Trigonal Al3NO7 from first principles

Al3NO7 was built from Al3PO7 (R3m; itself a constructed crystal) by replacing P by N.

Method
The geometry is from r2SCAN (VASP, 520 eV cutoff) under symmetry constraints. Single-point runs followed with G0W0@HSE06 (VASP). Values from PBEsol (VASP) follow a separate relaxation.

Computing times, on virtual CPUs of a shared Intel Xeon server
Method | k-points | One run
r2SCAN (VASP) | 6×6×6 | not given
PBEsol (VASP) | 6×6×6 | not given
rSCAN (GPAW) | 6×6×6 | 5.3 min on 4 CPUs
DD-r2SCANH (VASP) | 3×3×3 | not given
HSE06 (VASP) | 3×3×3 | not given
G0W0@HSE06 (VASP) | 4×4×4 | not given
evGW@r2SCAN (VASP) | 2×2×2 | not given
RPA@r2SCAN (VASP) | n/a | not given
G0W0+BSE (VASP) | 7×7×7 | not given
One run is the wall time to compute the 11-atom cell from scratch, at fixed geometry with those k-points, plus any analysis of its bands, orbitals and charges, which differs between methods. One run of DD-r2SCANH (VASP) leaves out the run for its permittivity. Semilocal runs correct the energies, forces and stresses of HSE06 (VASP) for a coarse k-mesh, and a single run's time leaves them out. The time of a method with +BSE in its name includes its semilocal bands and screening, but not the run whose gap it borrows. The RPA's time for a cell covers about twenty starts of its program, on the primitive cell and several k-meshes, which count as one run.

A machine-learned potential finds that this structure, once disturbed, distorts and gains at least 13 meV per atom. The G0W0@HSE06 gap is rough, as its basis and k-mesh aren't fully converged.

Structure
data_Al3NO7
_symmetry_space_group_name_H-M 'R3m'
_symmetry_Int_Tables_number 160
_cell_length_a 7.557
_cell_length_b 7.557
_cell_length_c 6.832
_cell_angle_alpha 90
_cell_angle_beta 90
_cell_angle_gamma 120
loop_
_atom_site_label
_atom_site_fract_x
_atom_site_fract_y
_atom_site_fract_z
O1 0 0 0.8649
O2 0.2569 0.1284 0.1298
O3 0.1909 0.0954 0.5106
Al1 0.4307 0.2153 0.3323
N1 0 0 0.5058

Properties
Property | Method and value
Band gap (eV) | r2SCAN gives 2.88, G0W0@HSE06 gives 6.47, PBEsol gives 2.55
Formation energy (eV/atom) | r2SCAN gives −2.212, PBEsol gives −2.106
Volume per atom (Å³) | r2SCAN gives 10.24, PBEsol gives 10.33
Mean static permittivity | PBEsol gives 8.3

In r2SCAN the gap is indirect; the valence edge is mainly O p; the conduction edge is mainly O p and N p. evGW@r2SCAN tends to overestimate gaps. The self-consistent evGW@r2SCAN in the program VASP gives a band gap of 7.05 eV. TASK in the program GPAW has no result, as it didn't converge within the allowed steps. Excitons were added by the Bethe-Salpeter equation (G0W0+BSE, in VASP), on r2SCAN bands moved rigidly to the gap of G0W0@HSE06. In tests, such excitons' binding energies lay 10 to 90% above those of published calculations. The ions are held still. In a polar crystal their screening weakens the real binding, at times severalfold if it is well under 1 eV. The equation's k-mesh and limited bands can put its refractive index 5% off, or 10% near the absorption edge. Too narrow a borrowed gap puts the excitons too low by as much, and an index too high. In G0W0+BSE, the lowest direct exciton's binding energy is 3.09 eV, the lowest bright exciton's energy is 4.92 eV and the mean refractive index at 589 nm is 1.64. The binding energy counts from the smallest direct gap, and that exciton is dark or weak.

Stability
At 0 K, PBEsol finds it unstable, with imaginary vibration at the zone centre (down to 128i cm⁻¹). The RPA's numerical error is about 5 meV per atom in a crystal with a clear gap and 15 in one without, or at times three times that, so it doesn't resolve smaller differences. In RPA@r2SCAN (VASP), at the r2SCAN geometry, this crystal's formation energy from the elements is −2.186 eV/atom.